Relaxed structures: P4/mbm Nb3Si2(100) on Fm-3m Au(111)

3 cells of Nb3Si2(100) on 10 of Au(111), with [01-1] along [2-31]; the film is strained by +4.8% and −0.9% in the plane and −1.1% along its normal. The learned potential PET-MAD placed the film on the substrate, for up to three pairs of terminations. DFT then relaxed up to 6 Å on each side of the interface, with the rest of the substrate held and the rest of the film rigid, and the same atoms of each slab alone.

The interface (50 Au, 36 Nb and 24 Si atoms), relaxed in r2SCAN+rVV10:
110
Lattice="-1.4537 7.5535 0 -8.722 -5.0357 0 0 0 38.4" pbc="T T F"
Au -8.721 -3.36 7.261
Au -7.267 -0.842 7.261
Au -4.36 -0.842 7.261
Au -8.721 1.676 7.261
Au -5.813 1.676 7.261
Au -2.906 1.676 7.261
Au -7.267 4.194 7.261
Au -4.36 4.194 7.261
Au -1.452 4.194 7.261
Au -2.906 6.711 7.261
Au -7.268 -2.522 9.689
Au -8.722 -0.004 9.689
Au -5.815 -0.004 9.689
Au -2.907 -0.004 9.689
Au -7.268 2.514 9.689
Au -4.361 2.514 9.689
Au -1.454 2.514 9.689
Au -5.814 5.032 9.689
Au -2.907 5.032 9.689
Au -1.454 7.549 9.689
Au -7.268 -4.196 12.06
Au -8.722 -1.679 12.06
Au -5.815 -1.679 12.06
Au -2.907 -1.679 12.06
Au -7.268 0.839 12.06
Au -4.361 0.839 12.06
Au -1.454 0.839 12.06
Au -5.815 3.357 12.06
Au -2.907 3.357 12.06
Au -1.454 5.875 12.06
Au -5.76 -3.297 14.33
Au -4.316 4.163 14.335
Au -8.638 -3.347 14.371
Au -7.296 -0.697 14.39
Au -2.814 1.585 14.41
Au -5.95 1.692 14.385
Au -1.399 4.115 14.429
Au -8.973 1.618 14.464
Au -4.395 -0.732 14.643
Au -3.025 6.588 14.994
Au -6.923 -2.201 16.587
Au -4.5 1.966 16.653
Au -7.72 2.664 16.663
Au -5.663 4.781 16.695
Au -1.142 1.202 16.75
Au -2.889 4.232 16.762
Au -1.341 6.401 17.544
Au -3.307 -0.359 17.629
Au -6.575 0.371 17.602
Au -9.101 -1.336 17.974
Nb -7.795 -3.75 18.72
Nb -2.72 2.232 18.776
Nb -5.943 3.038 18.776
Si -3.84 -2.018 19.356
Si -7.052 -1.182 19.428
Si -2.037 4.802 19.411
Nb -1.52 -0.375 19.993
Nb -4.88 0.438 20.03
Nb -8.271 1.304 19.953
Nb -0.572 2.965 20.843
Nb -3.973 3.771 20.847
Nb -5.882 -2.958 20.851
Si -8.154 -4.465 21.185
Si -2.811 1.407 21.223
Si -6.214 2.232 21.22
Nb -3.527 -1.109 21.969
Nb -6.935 -0.256 21.969
Nb -1.582 5.63 21.956
Si -7.646 -2.744 22.829
Si -2.3 3.14 22.836
Si -5.703 3.964 22.859
Nb -1.184 0.739 23.206
Nb -4.576 1.579 23.211
Nb -7.975 2.415 23.198
Nb -5.554 -1.805 24.167
Nb -8.946 -0.965 24.167
Nb -3.616 4.909 24.167
Si -3.279 -0.235 24.495
Si -6.671 0.604 24.495
Si -1.341 6.479 24.495
Nb -7.897 -3.607 25.335
Nb -2.567 2.268 25.335
Nb -5.958 3.107 25.335
Si -3.792 -1.944 26.173
Si -7.184 -1.104 26.173
Si -1.854 4.771 26.173
Nb -1.515 -0.355 26.478
Nb -4.907 0.485 26.478
Nb -8.299 1.324 26.478
Nb -5.877 -2.914 27.449
Nb -9.269 -2.074 27.449
Nb -3.939 3.801 27.449
Si -8.148 -4.447 27.838
Si -2.818 1.428 27.838
Si -6.21 2.267 27.838
Nb -3.535 -1.091 28.624
Nb -6.927 -0.251 28.624
Nb -1.597 5.624 28.624
Si -7.631 -2.783 29.568
Si -2.301 3.092 29.568
Si -5.693 3.931 29.568
Nb -1.207 0.66 29.763
Nb -4.599 1.499 29.763
Nb -7.991 2.338 29.763
Nb -5.481 -1.594 30.587
Nb -8.873 -0.755 30.587
Nb -3.543 5.12 30.587
Si -3.295 -0.243 31.157
Si -6.687 0.596 31.157
Si -1.357 6.471 31.157

The strained slab of P4/mbm Nb3Si2(100) alone (36 Nb and 24 Si atoms), relaxed in r2SCAN+rVV10:
60
Lattice="-1.4537 7.5535 0 -8.722 -5.0357 0 0 0 25.6" pbc="T T F"
Nb -7.918 -3.617 6.622
Nb -2.587 2.257 6.622
Nb -5.982 3.098 6.622
Si -3.816 -1.96 7.117
Si -7.208 -1.12 7.117
Si -1.878 4.755 7.117
Nb -1.562 -0.479 7.789
Nb -4.954 0.36 7.789
Nb -8.345 1.2 7.789
Nb -5.931 -3.024 8.507
Nb -0.602 2.851 8.507
Nb -3.993 3.69 8.507
Si -8.19 -4.533 8.973
Si -2.86 1.341 8.973
Si -6.251 2.181 8.973
Nb -3.561 -1.133 9.735
Nb -6.953 -0.293 9.735
Nb -1.623 5.582 9.735
Si -7.662 -2.764 10.585
Si -2.332 3.111 10.585
Si -5.724 3.95 10.585
Nb -1.202 0.74 10.964
Nb -4.594 1.579 10.964
Nb -7.986 2.419 10.964
Nb -5.577 -1.812 11.92
Nb -8.969 -0.973 11.92
Nb -3.638 4.902 11.92
Si -3.302 -0.242 12.247
Si -6.694 0.597 12.247
Si -1.364 6.472 12.247
Nb -7.92 -3.614 13.087
Nb -2.589 2.261 13.087
Nb -5.981 3.1 13.087
Si -3.815 -1.951 13.925
Si -7.207 -1.111 13.925
Si -1.877 4.763 13.925
Nb -1.538 -0.362 14.231
Nb -4.929 0.478 14.231
Nb -8.321 1.317 14.231
Nb -5.9 -2.921 15.201
Nb -0.57 2.954 15.201
Nb -3.962 3.794 15.201
Si -8.171 -4.454 15.591
Si -2.841 1.421 15.591
Si -6.233 2.26 15.591
Nb -3.558 -1.098 16.377
Nb -6.949 -0.258 16.377
Nb -1.619 5.617 16.377
Si -7.654 -2.79 17.321
Si -2.324 3.085 17.321
Si -5.716 3.924 17.321
Nb -1.23 0.653 17.515
Nb -4.622 1.492 17.515
Nb -8.013 2.331 17.515
Nb -5.504 -1.601 18.34
Nb -8.896 -0.762 18.34
Nb -3.566 5.113 18.34
Si -3.318 -0.25 18.91
Si -6.709 0.589 18.91
Si -1.379 6.464 18.91

The interface (50 Au, 36 Nb and 24 Si atoms), relaxed in r2SCAN+rVV10:
110
Lattice="-1.4537 7.5535 0 -8.722 -5.0357 0 0 0 38.4" pbc="T T F"
Au -8.721 -3.36 7.42
Au -7.267 -0.842 7.42
Au -4.36 -0.842 7.42
Au -8.721 1.676 7.42
Au -5.813 1.676 7.42
Au -2.906 1.676 7.42
Au -7.267 4.194 7.42
Au -4.36 4.194 7.42
Au -1.452 4.194 7.42
Au -2.906 6.711 7.42
Au -7.268 -2.522 9.848
Au -8.722 -0.004 9.848
Au -5.815 -0.004 9.848
Au -2.907 -0.004 9.848
Au -7.268 2.514 9.848
Au -4.361 2.514 9.848
Au -1.454 2.514 9.848
Au -5.814 5.032 9.848
Au -2.907 5.032 9.848
Au -1.454 7.549 9.848
Au -7.268 -4.196 12.219
Au -8.722 -1.679 12.219
Au -5.815 -1.679 12.219
Au -2.907 -1.679 12.219
Au -7.268 0.839 12.219
Au -4.361 0.839 12.219
Au -1.454 0.839 12.219
Au -5.815 3.357 12.219
Au -2.907 3.357 12.219
Au -1.454 5.875 12.219
Au -4.392 -0.958 14.378
Au -2.789 6.732 14.431
Au -8.676 -3.326 14.622
Au -7.273 -0.84 14.56
Au -5.824 1.716 14.636
Au -2.928 1.833 14.565
Au -8.677 1.735 14.693
Au -1.42 4.163 14.682
Au -5.829 -3.345 14.845
Au -4.444 4.189 15.162
Au -3.011 -0.159 16.486
Au -5.654 -0.863 16.832
Au -8.433 -0.026 16.95
Au -2.535 5.479 16.871
Au -0.581 0.842 17.171
Au -4.594 1.946 17.178
Au -7.572 2.674 17.216
Au -2.091 3.007 18.073
Au -5.35 4.382 18.129
Au -7.376 -2.591 18.242
Nb -2.924 0.091 19.137
Nb -6.382 0.882 19.113
Nb -9.682 1.698 19.114
Si -5.285 -1.511 19.201
Si -8.748 -0.797 19.234
Si -3.172 5.106 19.192
Nb -4.073 2.528 20.026
Nb -7.385 3.338 20.035
Nb -0.661 1.638 20.072
Si -4.74 0.066 20.938
Si -2.8 6.755 20.947
Si -8.132 0.869 20.962
Nb -5.077 5.203 21.219
Nb -7.006 -1.511 21.255
Nb -1.682 4.374 21.296
Nb -2.665 0.977 22.277
Nb -6.066 1.797 22.277
Nb -9.446 2.644 22.271
Si -3.805 3.36 22.541
Si -7.173 4.2 22.543
Si -9.114 -2.518 22.557
Nb -5.009 -0.853 23.403
Nb -8.403 -0.011 23.417
Nb -3.082 5.868 23.413
Si -0.904 0.827 24.255
Si -4.296 1.666 24.255
Si -7.688 2.505 24.255
Nb -7.351 -2.64 24.583
Nb -2.021 3.235 24.583
Nb -5.413 4.075 24.583
Nb -2.99 -0.122 25.571
Nb -6.382 0.717 25.571
Nb -9.774 1.557 25.571
Si -5.265 -1.692 25.899
Si -8.657 -0.852 25.899
Si -3.327 5.023 25.899
Nb -0.646 1.673 26.721
Nb -4.038 2.512 26.721
Nb -7.43 3.352 26.721
Si -4.753 -0.012 27.588
Si -8.145 0.827 27.588
Si -2.815 6.702 27.588
Nb -7.029 -1.552 27.868
Nb -1.699 4.323 27.868
Nb -5.091 5.162 27.868
Nb -2.635 1.022 28.82
Nb -6.027 1.861 28.82
Nb -9.419 2.701 28.82
Si -9.11 -2.484 29.174
Si -3.78 3.391 29.174
Si -7.172 4.23 29.174
Nb -5.028 -0.845 30.079
Nb -8.42 -0.006 30.079
Nb -3.09 5.869 30.079
Si -0.837 0.898 30.889
Si -4.229 1.737 30.889
Si -7.62 2.576 30.889
Nb -7.322 -2.517 30.976
Nb -1.992 3.358 30.976
Nb -5.383 4.197 30.976

The strained slab of P4/mbm Nb3Si2(100) alone (36 Nb and 24 Si atoms), relaxed in r2SCAN+rVV10:
60
Lattice="-1.4537 7.5535 0 -8.722 -5.0357 0 0 0 25.6" pbc="T T F"
Si -5.224 -1.642 6.931
Si -8.616 -0.803 6.931
Nb -2.948 0.033 6.893
Nb -6.34 0.872 6.893
Nb -9.732 1.712 6.893
Si -3.285 5.072 6.931
Nb -0.665 1.677 7.749
Nb -4.056 2.516 7.749
Nb -7.448 3.356 7.749
Si -4.755 0.025 8.653
Si -8.147 0.864 8.653
Si -2.817 6.739 8.653
Nb -7.006 -1.498 9.043
Nb -1.676 4.377 9.043
Nb -5.068 5.216 9.043
Nb -2.677 0.964 9.985
Nb -6.069 1.803 9.985
Nb -9.461 2.643 9.985
Si -9.127 -2.531 10.26
Si -3.797 3.344 10.26
Si -7.189 4.183 10.26
Nb -5.02 -0.848 11.136
Nb -8.412 -0.009 11.136
Nb -3.082 5.866 11.136
Si -0.914 0.82 11.978
Si -4.306 1.659 11.978
Si -7.698 2.499 11.978
Nb -7.361 -2.646 12.306
Nb -2.031 3.229 12.306
Nb -5.423 4.068 12.306
Nb -3.001 -0.129 13.295
Nb -6.392 0.711 13.295
Nb -9.784 1.55 13.295
Si -5.275 -1.698 13.623
Si -8.667 -0.859 13.623
Si -3.337 5.016 13.623
Nb -0.657 1.667 14.445
Nb -4.049 2.506 14.445
Nb -7.441 3.345 14.445
Si -4.764 -0.018 15.312
Si -8.156 0.821 15.312
Si -2.825 6.696 15.312
Nb -7.039 -1.558 15.591
Nb -1.709 4.317 15.591
Nb -5.101 5.156 15.591
Nb -2.646 1.016 16.543
Nb -6.038 1.855 16.543
Nb -9.43 2.694 16.543
Si -9.12 -2.49 16.897
Si -3.79 3.385 16.897
Si -7.182 4.224 16.897
Nb -5.039 -0.852 17.803
Nb -8.431 -0.013 17.803
Nb -3.101 5.862 17.803
Si -0.847 0.891 18.613
Si -4.239 1.731 18.613
Si -7.631 2.57 18.613
Nb -7.332 -2.524 18.699
Nb -2.002 3.352 18.699
Nb -5.394 4.191 18.699

The interface (50 Au, 36 Nb and 24 Si atoms), relaxed in r2SCAN+rVV10:
110
Lattice="-1.4537 7.5535 0 -8.722 -5.0357 0 0 0 38.4" pbc="T T F"
Au -8.721 -3.36 7.43
Au -7.267 -0.842 7.43
Au -4.36 -0.842 7.43
Au -8.721 1.676 7.43
Au -5.813 1.676 7.43
Au -2.906 1.676 7.43
Au -7.267 4.194 7.43
Au -4.36 4.194 7.43
Au -1.452 4.194 7.43
Au -2.906 6.711 7.43
Au -7.268 -2.522 9.858
Au -8.722 -0.004 9.858
Au -5.815 -0.004 9.858
Au -2.907 -0.004 9.858
Au -7.268 2.514 9.858
Au -4.361 2.514 9.858
Au -1.454 2.514 9.858
Au -5.814 5.032 9.858
Au -2.907 5.032 9.858
Au -1.454 7.549 9.858
Au -7.268 -4.196 12.229
Au -8.722 -1.679 12.229
Au -5.815 -1.679 12.229
Au -2.907 -1.679 12.229
Au -7.268 0.839 12.229
Au -4.361 0.839 12.229
Au -1.454 0.839 12.229
Au -5.815 3.357 12.229
Au -2.907 3.357 12.229
Au -1.454 5.875 12.229
Au -5.937 1.594 14.535
Au -7.202 4.201 14.468
Au -4.293 4.227 14.482
Au -8.644 -3.37 14.589
Au -4.395 -0.76 14.554
Au -1.455 -0.827 14.609
Au -2.914 1.663 14.63
Au -1.367 4.17 14.635
Au -8.758 1.618 14.675
Au -7.264 -0.93 15.195
Au -4.302 -2.436 16.781
Au -4.625 2.661 16.761
Au -6.929 -3.494 16.899
Au -1.342 2.387 16.885
Au -7.187 1.298 17.022
Au -3.006 4.848 16.994
Au -3.56 0.131 17.115
Au -1.769 7.225 17.087
Au -6.241 -1.098 18.129
Au -9.217 -0.321 18.128
Si -5.266 1.387 18.718
Si -1.857 0.623 18.762
Si -8.653 2.303 18.751
Nb -3.034 2.914 19.196
Nb -6.425 3.727 19.173
Nb -8.393 -2.974 19.287
Nb -3.94 -0.332 20.145
Nb -7.344 0.557 20.205
Nb -2.034 6.386 20.161
Si -4.297 4.842 20.295
Si -6.233 -1.926 20.448
Si -0.921 3.973 20.46
Nb -1.608 1.46 21.25
Nb -4.985 2.306 21.208
Nb -8.401 3.149 21.237
Si -2.335 -1.042 22.072
Si -5.703 -0.191 22.081
Si -9.125 0.658 22.091
Nb -4.588 -2.582 22.439
Nb -2.673 4.14 22.447
Nb -7.984 -1.721 22.463
Nb -0.241 -0.072 23.42
Nb -3.625 0.761 23.416
Nb -7.019 1.599 23.414
Si -6.683 -3.555 23.738
Si -1.358 2.326 23.739
Si -4.751 3.15 23.727
Nb -5.973 -1.055 24.579
Nb -9.365 -0.215 24.579
Nb -4.034 5.66 24.579
Si -1.868 0.609 25.417
Si -5.26 1.448 25.417
Si -8.652 2.287 25.417
Nb -8.318 -2.86 25.744
Nb -2.987 3.015 25.744
Nb -6.379 3.855 25.744
Nb -3.963 -0.376 26.685
Nb -7.355 0.463 26.685
Nb -2.025 6.338 26.685
Si -6.235 -1.919 27.064
Si -0.905 3.956 27.064
Si -4.296 4.795 27.064
Nb -1.61 1.474 27.915
Nb -5.002 2.313 27.915
Nb -8.394 3.152 27.915
Si -2.313 -1.005 28.652
Si -5.705 -0.166 28.652
Si -9.096 0.673 28.652
Nb -4.585 -2.563 29.127
Nb -7.977 -1.724 29.127
Nb -2.647 4.151 29.127
Nb -0.236 -0.06 29.888
Nb -3.628 0.779 29.888
Nb -7.02 1.618 29.888
Si -6.705 -3.603 30.532
Si -1.375 2.272 30.532
Si -4.767 3.111 30.532
Nb -5.973 -1.063 30.971
Nb -9.365 -0.224 30.971
Nb -4.035 5.651 30.971

The strained slab of P4/mbm Nb3Si2(100) alone (36 Nb and 24 Si atoms), relaxed in r2SCAN+rVV10:
60
Lattice="-1.4537 7.5535 0 -8.722 -5.0357 0 0 0 25.6" pbc="T T F"
Si -1.864 0.634 6.665
Si -5.256 1.474 6.665
Si -8.648 2.313 6.665
Nb -8.402 -3.07 7.262
Nb -3.071 2.804 7.262
Nb -6.463 3.644 7.262
Nb -3.962 -0.306 8.069
Nb -7.354 0.534 8.069
Nb -2.024 6.409 8.069
Si -6.241 -1.861 8.195
Si -0.911 4.014 8.195
Si -4.303 4.853 8.195
Nb -1.617 1.454 9.21
Nb -5.009 2.293 9.21
Nb -8.401 3.132 9.21
Si -2.345 -1.06 9.986
Si -5.737 -0.22 9.986
Si -9.129 0.619 9.986
Nb -4.6 -2.574 10.375
Nb -7.992 -1.734 10.375
Nb -2.662 4.141 10.375
Nb -0.25 -0.106 11.358
Nb -3.642 0.733 11.358
Nb -7.034 1.573 11.358
Si -6.688 -3.555 11.675
Si -1.358 2.32 11.675
Si -4.75 3.159 11.675
Nb -5.979 -1.064 12.511
Nb -9.371 -0.225 12.511
Nb -4.041 5.65 12.511
Si -1.875 0.599 13.349
Si -5.266 1.438 13.349
Si -8.659 2.278 13.349
Nb -8.324 -2.869 13.676
Nb -2.994 3.006 13.676
Nb -6.386 3.845 13.676
Nb -3.969 -0.386 14.617
Nb -7.361 0.453 14.617
Nb -2.031 6.328 14.617
Si -6.241 -1.929 14.996
Si -0.911 3.946 14.996
Si -4.303 4.786 14.996
Nb -1.617 1.464 15.846
Nb -5.008 2.303 15.846
Nb -8.4 3.143 15.846
Si -2.319 -1.015 16.584
Si -5.711 -0.176 16.584
Si -9.103 0.664 16.584
Nb -4.592 -2.572 17.059
Nb -7.984 -1.733 17.059
Nb -2.654 4.142 17.059
Nb -0.243 -0.069 17.82
Nb -3.635 0.77 17.82
Nb -7.026 1.609 17.82
Si -6.712 -3.613 18.463
Si -1.382 2.262 18.463
Si -4.773 3.101 18.463
Nb -5.979 -1.073 18.902
Nb -9.371 -0.234 18.902
Nb -4.041 5.641 18.902
